Relaxed crystal structures

InZr2Se4 (P2/m), relaxed in r2SCAN:
{"group": "P2/m", "cell": {"a": 6.543, "b": 3.769, "c": 8.118, "beta": 91.77}, "sites": [["In", "1a", 0, 0, 0], ["Zr", "1c", 0, 0, 0.5], ["Zr", "1h", 0.5, 0.5, 0.5], ["Se", "2m", 0.3262, 0, 0.3018], ["Se", "2n", 0.1747, 0.5, 0.6999]]}

LiTa2Se4 (Pnnm), relaxed in r2SCAN+rVV10:
{"group": "Pnnm", "cell": {"a": 6.005, "b": 13.432, "c": 3.474}, "sites": [["Li", "2a", 0, 0, 0], ["Ta", "4g", -0.0028, 0.2502, 0], ["Se", "4g", 0.3335, 0.1271, 0], ["Se", "4g", 0.3282, 0.3731, 0]]}

AgIn2Se4 (I-4), relaxed in r2SCAN+rVV10:
{"group": "I-4", "cell": {"a": 5.742, "c": 11.59}, "sites": [["Ag", "2a", 0, 0, 0], ["In", "2b", 0, 0, 0.5], ["In", "2c", 0, 0.5, 0.25], ["Se", "8g", 0.2215, 0.2778, 0.862]]}
